Relaxed structures: Pnma ZrPtGe(100) on P63/mmc Ru(10-10)

3 cells of ZrPtGe(100) on 8 of Ru(10-10), with [011] along [1-21-6]; the film is strained by +3.4% and −2.9% in the plane and +0.1% along its normal. The learned potential PET-MAD placed the film on the substrate, for up to three pairs of terminations. DFT then relaxed up to 6 Å on each side of the interface, with the rest of the substrate held and the rest of the film rigid, and the same atoms of each slab alone.

The interface (24 Ge, 24 Pt, 80 Ru and 24 Zr atoms), relaxed in r2SCAN+rVV10:
152
Lattice="2.6992 8.5338 0 -10.7966 0 0 0 0 38.4" pbc="T T F"
Ru -8.097 3.196 7.381
Ru -5.397 3.196 7.381
Ru -2.698 3.196 7.381
Ru 0.001 3.196 7.381
Ru -8.097 7.463 7.381
Ru -5.397 7.463 7.381
Ru -2.698 7.463 7.381
Ru 0.001 7.463 7.381
Ru -9.445 1.063 8.043
Ru -6.746 1.063 8.043
Ru -4.047 1.063 8.043
Ru -1.348 1.063 8.043
Ru -6.746 5.33 8.043
Ru -4.047 5.33 8.043
Ru -1.348 5.33 8.043
Ru 1.352 5.33 8.043
Ru -9.448 3.199 9.566
Ru -6.749 3.199 9.566
Ru -4.05 3.199 9.566
Ru -1.35 3.199 9.566
Ru -6.749 7.466 9.566
Ru -4.05 7.466 9.566
Ru -1.35 7.466 9.566
Ru 1.349 7.466 9.566
Ru -8.098 1.065 10.336
Ru -5.399 1.065 10.336
Ru -2.699 1.065 10.336
Ru 0 1.065 10.336
Ru -8.098 5.332 10.336
Ru -5.399 5.332 10.336
Ru -2.699 5.332 10.336
Ru 0 5.332 10.336
Ru -8.098 3.2 11.92
Ru -5.399 3.2 11.92
Ru -2.7 3.2 11.92
Ru -0.001 3.2 11.92
Ru -8.098 7.466 11.92
Ru -5.399 7.466 11.92
Ru -2.7 7.466 11.92
Ru -0.001 7.466 11.92
Ru -9.45 1.067 12.68
Ru -6.743 1.064 12.701
Ru -4.045 1.057 12.686
Ru -1.341 1.057 12.675
Ru -6.745 5.328 12.672
Ru -4.046 5.334 12.673
Ru -1.351 5.335 12.691
Ru 1.353 5.325 12.692
Ru -4.045 3.209 14.229
Ru -6.758 7.461 14.244
Ru -9.453 3.178 14.296
Ru -6.755 3.201 14.275
Ru -1.333 3.201 14.252
Ru -4.027 7.451 14.263
Ru -1.35 7.464 14.301
Ru 1.342 7.45 14.279
Ru -8.065 1.062 15.01
Ru -5.419 1.058 15.003
Ru -2.694 1.052 14.962
Ru 0.002 1.069 15.02
Ru -8.098 5.326 15.011
Ru -5.391 5.318 15
Ru -0.019 5.318 15.02
Ru -2.707 5.362 15.057
Ru -2.676 3.2 16.443
Ru -5.387 3.223 16.53
Ru -5.396 7.441 16.464
Ru -8.069 3.153 16.578
Ru 0.017 7.449 16.568
Ru -8.093 7.464 16.558
Ru -0.031 3.155 16.665
Ru -2.705 7.459 16.659
Ru -4.034 1.159 17.234
Ru 1.341 5.216 17.215
Ru -9.347 1.025 17.307
Ru -1.407 0.99 17.334
Ru -6.793 5.313 17.306
Ru -6.733 1.053 17.403
Ru -4.062 5.312 17.427
Ru -1.344 5.387 17.398
Zr -2.674 3.498 18.965
Zr -5.51 7.21 18.977
Zr -6.16 3.246 19.125
Zr 2.023 6.6 19.192
Zr -0.029 1.526 19.322
Zr -3.382 0.278 19.373
Pt 0.077 4.318 19.463
Pt -2.733 6.635 19.571
Pt -8.121 1.289 20.014
Ge -5.883 0.538 20.591
Ge -8.64 3.653 20.619
Ge -4.46 5.014 20.596
Ge -0.504 6.354 20.739
Ge -7.162 7.948 20.959
Ge -1.91 2.065 21.132
Pt -4.363 2.503 21.39
Pt -6.847 5.324 21.392
Pt 1.19 8.142 21.572
Zr -2.11 4.624 22.202
Zr -4.759 7.443 22.241
Zr -10.157 1.864 22.338
Zr -6.921 2.503 22.568
Zr 1.24 5.317 22.6
Zr -1.529 8.195 22.618
Pt -4.761 4.633 23.364
Pt -7.462 7.459 23.464
Pt -2.086 1.765 23.599
Ge -4.496 2.168 24.042
Ge -8.479 0.736 24.145
Ge -0.406 3.628 24.148
Ge -7.139 4.991 24.052
Ge -3.091 6.42 24.128
Ge 0.934 7.81 24.106
Pt -6.122 0.366 24.816
Pt -8.821 3.211 24.816
Pt -0.724 6.055 24.816
Zr -0.136 1.048 25.582
Zr -2.835 3.893 25.582
Zr -5.534 6.738 25.582
Zr -3.412 0.39 25.983
Zr -6.112 3.234 25.983
Zr -8.811 6.079 25.983
Pt -8.236 1.068 26.736
Pt -0.138 3.913 26.736
Pt -2.837 6.758 26.736
Ge -5.858 0.677 27.406
Ge -8.557 3.522 27.406
Ge -0.459 6.367 27.406
Ge -1.792 2.123 27.464
Ge -4.491 4.967 27.464
Ge -7.19 7.812 27.464
Pt -4.192 2.487 28.132
Pt -6.891 5.332 28.132
Pt 1.206 8.177 28.132
Zr -10.207 1.752 28.974
Zr -2.109 4.596 28.974
Zr -4.808 7.441 28.974
Zr -6.82 2.546 29.376
Zr 1.277 5.391 29.376
Zr -1.422 8.236 29.376
Pt -2.099 1.761 29.954
Pt -4.798 4.606 29.954
Pt -7.497 7.45 29.954
Ge -4.378 2.255 30.861
Ge -7.077 5.099 30.861
Ge 1.02 7.944 30.861
Ge -8.608 0.669 30.988
Ge -0.511 3.513 30.988
Ge -3.21 6.358 30.988
Pt -6.143 0.38 31.051
Pt -8.842 3.225 31.051
Pt -0.745 6.069 31.051

The strained slab of Pnma ZrPtGe(100) alone (24 Ge, 24 Pt and 24 Zr atoms), relaxed in r2SCAN+rVV10:
72
Lattice="2.6992 8.5338 0 -10.7966 0 0 0 0 25.6" pbc="T T F"
Zr 0.215 1.173 6.812
Zr -2.485 4.013 6.812
Zr -5.184 6.857 6.811
Zr -3.262 0.199 7.113
Zr -5.96 3.041 7.111
Zr -8.658 5.88 7.112
Pt -8.065 0.933 7.726
Pt 0.034 3.78 7.726
Pt -2.666 6.623 7.727
Ge -5.688 0.547 8.266
Ge -8.386 3.389 8.267
Ge -0.288 6.237 8.265
Ge -1.686 1.981 8.514
Ge -4.386 4.824 8.513
Ge -7.085 7.669 8.511
Pt -4.046 2.353 9.202
Pt -6.744 5.198 9.202
Pt 1.353 8.043 9.199
Zr -10.028 1.668 9.947
Zr -1.93 4.515 9.947
Zr -4.63 7.358 9.946
Zr -6.749 2.327 10.315
Zr 1.349 5.172 10.314
Zr -1.351 8.017 10.315
Pt -1.92 1.655 11.117
Pt -4.62 4.499 11.117
Pt -7.319 7.344 11.116
Ge -8.35 0.607 11.84
Ge -4.31 2.022 11.764
Ge -0.252 3.452 11.84
Ge -7.01 4.867 11.764
Ge -2.952 6.297 11.84
Ge 1.088 7.712 11.763
Pt -5.971 0.236 12.5
Pt -8.67 3.081 12.5
Pt -0.572 5.926 12.5
Zr 0.016 0.918 13.266
Zr -2.684 3.763 13.266
Zr -5.383 6.608 13.266
Zr -3.261 0.26 13.666
Zr -5.96 3.104 13.666
Zr -8.659 5.949 13.666
Pt -8.084 0.938 14.42
Pt 0.014 3.783 14.42
Pt -2.686 6.627 14.42
Ge -5.706 0.547 15.09
Ge -1.64 1.993 15.148
Ge -8.405 3.392 15.09
Ge -4.339 4.837 15.148
Ge -0.308 6.237 15.09
Ge -7.038 7.682 15.148
Pt -4.041 2.357 15.816
Pt -6.74 5.202 15.816
Pt 1.358 8.047 15.816
Zr -10.055 1.621 16.658
Zr -1.958 4.466 16.658
Zr -4.657 7.311 16.658
Zr -6.669 2.417 17.06
Zr 1.429 5.261 17.06
Zr -1.27 8.106 17.06
Pt -1.948 1.631 17.637
Pt -4.647 4.476 17.637
Pt -7.346 7.32 17.637
Ge -4.226 2.124 18.544
Ge -6.926 4.969 18.544
Ge 1.172 7.814 18.544
Pt -5.992 0.25 18.734
Ge -8.457 0.539 18.672
Pt -8.691 3.095 18.734
Ge -0.359 3.383 18.672
Pt -0.593 5.939 18.734
Ge -3.058 6.228 18.672

The interface (24 Ge, 24 Pt, 80 Ru and 24 Zr atoms), relaxed in r2SCAN+rVV10:
152
Lattice="2.6992 8.5338 0 -10.7966 0 0 0 0 38.4" pbc="T T F"
Ru -8.097 3.196 7.237
Ru -5.397 3.196 7.237
Ru -2.698 3.196 7.237
Ru 0.001 3.196 7.237
Ru -8.097 7.463 7.237
Ru -5.397 7.463 7.237
Ru -2.698 7.463 7.237
Ru 0.001 7.463 7.237
Ru -9.445 1.063 7.899
Ru -6.746 1.063 7.899
Ru -4.047 1.063 7.899
Ru -1.348 1.063 7.899
Ru -6.746 5.33 7.899
Ru -4.047 5.33 7.899
Ru -1.348 5.33 7.899
Ru 1.352 5.33 7.899
Ru -9.448 3.199 9.423
Ru -6.749 3.199 9.423
Ru -4.05 3.199 9.423
Ru -1.35 3.199 9.423
Ru -6.749 7.466 9.423
Ru -4.05 7.466 9.423
Ru -1.35 7.466 9.423
Ru 1.349 7.466 9.423
Ru -8.098 1.065 10.192
Ru -5.399 1.065 10.192
Ru -2.699 1.065 10.192
Ru 0 1.065 10.192
Ru -8.098 5.332 10.192
Ru -5.399 5.332 10.192
Ru -2.699 5.332 10.192
Ru 0 5.332 10.192
Ru -8.098 3.2 11.777
Ru -5.399 3.2 11.777
Ru -2.7 3.2 11.777
Ru -0.001 3.2 11.777
Ru -8.098 7.466 11.777
Ru -5.399 7.466 11.777
Ru -2.7 7.466 11.777
Ru -0.001 7.466 11.777
Ru -9.449 1.076 12.548
Ru -6.753 1.064 12.546
Ru -4.045 1.062 12.528
Ru -1.351 1.07 12.546
Ru -6.747 5.332 12.526
Ru -4.048 5.339 12.531
Ru -1.352 5.328 12.546
Ru 1.348 5.33 12.547
Ru -6.782 3.202 14.097
Ru -4.027 3.204 14.081
Ru -6.721 7.474 14.099
Ru -4.064 7.463 14.131
Ru -1.34 7.468 14.117
Ru 1.326 7.462 14.122
Ru -9.45 3.204 14.169
Ru -1.343 3.2 14.156
Ru -5.412 1.058 14.818
Ru 0.022 1.084 14.848
Ru -8.093 1.077 14.91
Ru -2.7 1.078 14.912
Ru -8.071 5.313 14.883
Ru -5.399 5.345 14.856
Ru -2.701 5.336 14.88
Ru -0.018 5.341 14.905
Ru -5.4 3.206 16.259
Ru -8.105 7.519 16.306
Ru -2.672 7.471 16.326
Ru -2.759 3.248 16.438
Ru -5.445 7.468 16.423
Ru -8.075 3.122 16.515
Ru 0.033 3.171 16.48
Ru 0.03 7.483 16.468
Ru -4.138 1.05 17.136
Ru 1.375 5.301 17.06
Ru -6.694 0.963 17.208
Ru -1.328 1.139 17.174
Ru -6.791 5.365 17.194
Ru -1.348 5.353 17.237
Ru -9.444 0.983 17.342
Ru -4.054 5.467 17.252
Zr -5.426 3.417 18.686
Ge -1.787 3.356 18.769
Zr 2.219 7.125 18.762
Pt -2.602 7.224 18.973
Zr -2.743 0.831 19.213
Ge -8.002 4.375 19.343
Pt 0.328 4.43 19.388
Pt -7.811 1.924 19.498
Ge -9.337 0.035 19.777
Ge -0.341 6.745 19.82
Ge -5.52 0.972 19.862
Ge -4.164 5.553 19.858
Pt -6.515 5.976 20.627
Pt -3.612 3.022 20.75
Pt -0.873 0.265 20.961
Zr -9.955 2.454 21.267
Zr -1.756 5.021 21.431
Zr -4.45 7.96 21.458
Zr -6.466 2.976 21.792
Zr 1.527 5.872 21.791
Zr -3.833 0.08 21.912
Pt -4.451 5.106 22.636
Pt -1.669 2.301 22.716
Pt -7.023 7.93 22.749
Ge -6.829 5.466 23.232
Ge -8.149 1.276 23.283
Ge -4.091 2.626 23.273
Ge -2.771 6.881 23.322
Ge 1.3 8.307 23.345
Ge -0.036 4.101 23.35
Pt -5.778 0.839 24.015
Pt -8.477 3.684 24.015
Pt -0.38 6.528 24.015
Zr 0.208 1.521 24.78
Zr -2.491 4.366 24.78
Zr -5.19 7.211 24.78
Zr -3.068 0.862 25.181
Zr -5.768 3.707 25.181
Zr -8.467 6.552 25.181
Pt -7.888 1.551 25.943
Pt 0.21 4.396 25.943
Pt -2.489 7.24 25.943
Ge -5.504 1.16 26.596
Ge -8.203 4.005 26.596
Ge -0.105 6.849 26.596
Ge -1.46 2.596 26.674
Ge -4.16 5.44 26.674
Ge -6.859 8.285 26.674
Pt -1.145 0.134 27.332
Pt -3.844 2.979 27.332
Pt -6.544 5.824 27.332
Zr -9.867 2.236 28.112
Zr -1.77 5.081 28.112
Zr -4.469 7.925 28.112
Zr -3.771 0.159 28.544
Zr -6.471 3.003 28.544
Zr 1.627 5.848 28.544
Pt -1.795 2.173 29.244
Pt -4.495 5.018 29.244
Pt -7.194 7.862 29.244
Pt -5.855 0.843 30.222
Ge -4.133 2.533 30.248
Pt -8.554 3.687 30.222
Ge -6.833 5.378 30.248
Pt -0.457 6.532 30.222
Ge 1.265 8.222 30.248
Ge -8.264 1.224 30.303
Ge -0.166 4.069 30.303
Ge -2.865 6.913 30.303
Zr 0.091 1.594 31.168
Zr -2.608 4.438 31.168
Zr -5.307 7.283 31.168

The strained slab of Pnma ZrPtGe(100) alone (24 Ge, 24 Pt and 24 Zr atoms), relaxed in r2SCAN+rVV10:
72
Lattice="2.6992 8.5338 0 -10.7966 0 0 0 0 25.92" pbc="T T F"
Ge -2.554 4.682 6.668
Zr -5.649 3.66 6.938
Zr -8.362 6.614 6.87
Ge -9.531 0.108 7.546
Zr -1.706 2.205 7.634
Pt 0.002 4.249 7.679
Pt -2.417 7.104 7.711
Ge -5.235 1.088 7.783
Pt -7.651 1.638 7.774
Ge -8.278 4.061 7.765
Ge 0.024 6.925 7.91
Ge -4.36 5.667 8.16
Pt -6.7 6.037 8.776
Pt -0.912 0.075 8.854
Pt -3.845 3.106 8.874
Zr -9.841 2.298 9.514
Zr -4.499 8.092 9.543
Zr -1.752 5.08 9.593
Zr -3.767 0.115 9.919
Zr -6.58 3.08 9.95
Zr 1.533 5.777 10.023
Pt -1.742 2.236 10.622
Pt -4.428 5.157 10.789
Pt -7.054 7.984 10.803
Ge -4.107 2.64 11.407
Ge -6.818 5.508 11.436
Ge -2.756 6.967 11.447
Ge 1.31 8.331 11.418
Ge -8.156 1.281 11.48
Ge -0.092 4.029 11.483
Pt -5.787 0.864 12.145
Pt -8.487 3.708 12.145
Pt -0.389 6.553 12.145
Zr 0.199 1.546 12.91
Zr -2.5 4.391 12.91
Zr -5.199 7.235 12.91
Zr -3.078 0.887 13.311
Zr -5.777 3.732 13.311
Zr -8.476 6.577 13.311
Pt -7.897 1.576 14.074
Pt 0.201 4.421 14.074
Pt -2.498 7.265 14.074
Ge -5.513 1.185 14.726
Ge -8.212 4.03 14.726
Ge -0.114 6.874 14.726
Ge -1.47 2.621 14.805
Ge -4.169 5.465 14.805
Ge -6.868 8.31 14.805
Pt -1.155 0.159 15.462
Pt -3.854 3.004 15.462
Pt -6.553 5.848 15.462
Zr -9.876 2.261 16.242
Zr -1.779 5.105 16.242
Zr -4.478 7.95 16.242
Zr -3.781 0.183 16.674
Zr -6.48 3.028 16.674
Zr 1.618 5.873 16.674
Pt -1.805 2.198 17.374
Pt -4.504 5.042 17.374
Pt -7.203 7.887 17.374
Pt -5.864 0.867 18.352
Ge -8.273 1.249 18.433
Ge -4.143 2.558 18.378
Pt -8.563 3.712 18.352
Ge -0.175 4.093 18.433
Ge -6.842 5.403 18.378
Pt -0.466 6.557 18.352
Ge -2.875 6.938 18.433
Ge 1.256 8.247 18.378
Zr 0.082 1.619 19.298
Zr -2.617 4.463 19.298
Zr -5.316 7.308 19.298

The interface (24 Ge, 24 Pt, 80 Ru and 24 Zr atoms), relaxed in r2SCAN+rVV10:
152
Lattice="2.6992 8.5338 0 -10.7966 0 0 0 0 38.4" pbc="T T F"
Ru -8.097 3.196 7.398
Ru -5.397 3.196 7.398
Ru -2.698 3.196 7.398
Ru 0.001 3.196 7.398
Ru -8.097 7.463 7.398
Ru -5.397 7.463 7.398
Ru -2.698 7.463 7.398
Ru 0.001 7.463 7.398
Ru -9.445 1.063 8.06
Ru -6.746 1.063 8.06
Ru -4.047 1.063 8.06
Ru -1.348 1.063 8.06
Ru -6.746 5.33 8.06
Ru -4.047 5.33 8.06
Ru -1.348 5.33 8.06
Ru 1.352 5.33 8.06
Ru -9.448 3.199 9.584
Ru -6.749 3.199 9.584
Ru -4.05 3.199 9.584
Ru -1.35 3.199 9.584
Ru -6.749 7.466 9.584
Ru -4.05 7.466 9.584
Ru -1.35 7.466 9.584
Ru 1.349 7.466 9.584
Ru -8.098 1.065 10.353
Ru -5.399 1.065 10.353
Ru -2.699 1.065 10.353
Ru 0 1.065 10.353
Ru -8.098 5.332 10.353
Ru -5.399 5.332 10.353
Ru -2.699 5.332 10.353
Ru 0 5.332 10.353
Ru -8.098 3.2 11.938
Ru -5.399 3.2 11.938
Ru -2.7 3.2 11.938
Ru -0.001 3.2 11.938
Ru -8.098 7.466 11.938
Ru -5.399 7.466 11.938
Ru -2.7 7.466 11.938
Ru -0.001 7.466 11.938
Ru -9.448 1.062 12.7
Ru -6.743 1.066 12.708
Ru -4.046 1.07 12.699
Ru -1.354 1.066 12.702
Ru -6.747 5.335 12.694
Ru -4.052 5.336 12.711
Ru -1.349 5.33 12.701
Ru 1.352 5.334 12.696
Ru -9.457 3.201 14.272
Ru -6.739 3.205 14.267
Ru -4.039 3.198 14.297
Ru -1.355 3.195 14.295
Ru -6.744 7.463 14.295
Ru -4.05 7.484 14.302
Ru -1.353 7.471 14.28
Ru 1.344 7.461 14.275
Ru -8.123 1.081 15.024
Ru -5.38 1.076 15.045
Ru -2.698 1.056 15.047
Ru 0.001 1.053 15.029
Ru -8.091 5.328 15.037
Ru -2.701 5.334 15.029
Ru 0.007 5.331 15.048
Ru -5.394 5.337 15.056
Ru -8.064 3.223 16.525
Ru -0.009 3.17 16.531
Ru -8.091 7.437 16.535
Ru -0.02 7.488 16.547
Ru -5.398 3.181 16.556
Ru -2.695 3.172 16.564
Ru -5.403 7.479 16.569
Ru -2.676 7.512 16.557
Ru -9.439 1.102 17.324
Ru -6.782 1.098 17.283
Ru -1.38 5.269 17.288
Ru -4.006 5.419 17.291
Ru -1.33 0.952 17.352
Ru 1.309 5.284 17.353
Ru -6.733 5.384 17.441
Ru -4.021 1.134 17.485
Ge -8.427 3.417 18.944
Ge -5.042 4.026 18.912
Ge -0.023 6.679 18.939
Ge -7.338 7.543 18.927
Pt -0.135 3.777 19.2
Pt -2.563 6.701 19.216
Ge -5.636 0.584 19.346
Ge -2.006 2.018 19.339
Pt -8.111 0.779 19.602
Pt -6.895 5.16 20.206
Pt 1.396 8.169 20.269
Pt -4.179 2.325 20.381
Zr -2.228 4.511 20.749
Zr -4.823 6.968 20.66
Zr 0.48 1.669 20.797
Zr 1.247 5.223 21.162
Zr -6.844 2.471 21.288
Zr -1.351 8 21.332
Pt -4.737 4.459 22.14
Pt -7.429 7.264 22.145
Pt -2.05 1.641 22.177
Ge -8.48 0.521 22.641
Ge -4.479 1.942 22.828
Ge -0.392 3.464 22.785
Ge -7.168 4.834 22.768
Ge -3.093 6.288 22.811
Ge 1.005 7.684 22.771
Pt -0.696 5.893 23.332
Pt -6.176 0.174 23.424
Pt -8.816 2.963 23.354
Zr -0.129 0.881 24.235
Zr -2.828 3.726 24.235
Zr -5.527 6.57 24.235
Zr -3.405 0.222 24.636
Zr -6.104 3.067 24.636
Zr -8.803 5.911 24.636
Pt -8.224 0.911 25.398
Pt -0.127 3.755 25.398
Pt -2.826 6.6 25.398
Ge -5.836 0.538 26.068
Ge -1.786 1.96 26.141
Ge -8.535 3.382 26.068
Ge -4.485 4.805 26.141
Ge -0.437 6.227 26.068
Ge -7.184 7.65 26.141
Pt -4.181 2.331 26.718
Pt -6.88 5.176 26.718
Pt 1.217 8.021 26.718
Zr -10.131 1.673 27.648
Zr -2.033 4.518 27.648
Zr -4.732 7.363 27.648
Zr -6.894 2.292 27.957
Zr 1.204 5.136 27.957
Zr -1.495 7.981 27.957
Pt -2.009 1.699 28.713
Pt -4.708 4.543 28.713
Pt -7.407 7.388 28.713
Ge -4.425 2.035 29.242
Ge -7.124 4.88 29.242
Ge 0.974 7.724 29.242
Ge -8.459 0.633 29.806
Ge -0.361 3.477 29.806
Ge -3.06 6.322 29.806
Pt -6.04 0.282 30.118
Pt -8.739 3.127 30.118
Pt -0.641 5.971 30.118
Zr -0.18 0.864 30.768
Zr -2.879 3.709 30.768
Zr -5.578 6.553 30.768
Zr -3.469 0.178 31.042
Zr -6.168 3.022 31.042
Zr -8.867 5.867 31.042

The strained slab of Pnma ZrPtGe(100) alone (24 Ge, 24 Pt and 24 Zr atoms), relaxed in r2SCAN+rVV10:
72
Lattice="2.6992 8.5338 0 -10.7966 0 0 0 0 25.6" pbc="T T F"
Pt -8.239 0.861 6.831
Pt -0.142 3.705 6.831
Pt -2.841 6.55 6.831
Ge -5.747 0.598 6.947
Ge -8.446 3.442 6.947
Ge -0.349 6.287 6.947
Ge -1.882 1.849 7.191
Ge -4.582 4.694 7.191
Ge -7.281 7.539 7.191
Pt -4.16 2.358 7.955
Pt -6.859 5.202 7.955
Pt 1.238 8.047 7.955
Zr -10.161 1.644 8.576
Zr -2.064 4.488 8.576
Zr -4.763 7.333 8.576
Zr -6.873 2.305 8.979
Zr 1.225 5.15 8.979
Zr -1.474 7.994 8.979
Pt -2.042 1.637 9.855
Pt -4.741 4.482 9.855
Pt -7.44 7.327 9.855
Ge -8.477 0.587 10.532
Ge -4.446 1.987 10.467
Ge -0.379 3.431 10.532
Ge -7.145 4.831 10.467
Ge -3.078 6.276 10.532
Ge 0.952 7.676 10.467
Pt -6.102 0.208 11.217
Pt -8.801 3.053 11.217
Pt -0.703 5.897 11.217
Zr -0.123 0.888 11.973
Zr -2.822 3.732 11.973
Zr -5.521 6.577 11.973
Zr -3.4 0.229 12.374
Zr -6.099 3.074 12.374
Zr -8.798 5.918 12.374
Pt -8.219 0.917 13.136
Pt -0.121 3.762 13.136
Pt -2.82 6.607 13.136
Ge -5.83 0.544 13.806
Ge -8.529 3.389 13.806
Ge -0.432 6.234 13.806
Ge -1.78 1.967 13.879
Ge -4.48 4.812 13.879
Ge -7.179 7.656 13.879
Pt -4.176 2.338 14.456
Pt -6.875 5.183 14.456
Pt 1.223 8.027 14.456
Zr -10.125 1.68 15.386
Zr -2.028 4.525 15.386
Zr -4.727 7.369 15.386
Zr -6.888 2.298 15.696
Zr 1.209 5.143 15.696
Zr -1.49 7.988 15.696
Pt -2.003 1.705 16.451
Pt -4.703 4.55 16.451
Pt -7.402 7.395 16.451
Ge -4.419 2.042 16.98
Ge -7.118 4.886 16.98
Ge 0.979 7.731 16.98
Ge -8.453 0.639 17.544
Ge -0.356 3.484 17.544
Ge -3.055 6.329 17.544
Pt -6.034 0.289 17.856
Pt -8.733 3.133 17.856
Pt -0.636 5.978 17.856
Zr -0.174 0.871 18.506
Zr -2.873 3.715 18.506
Zr -5.572 6.56 18.506
Zr -3.463 0.185 18.78
Zr -6.162 3.029 18.78
Zr -8.861 5.874 18.78
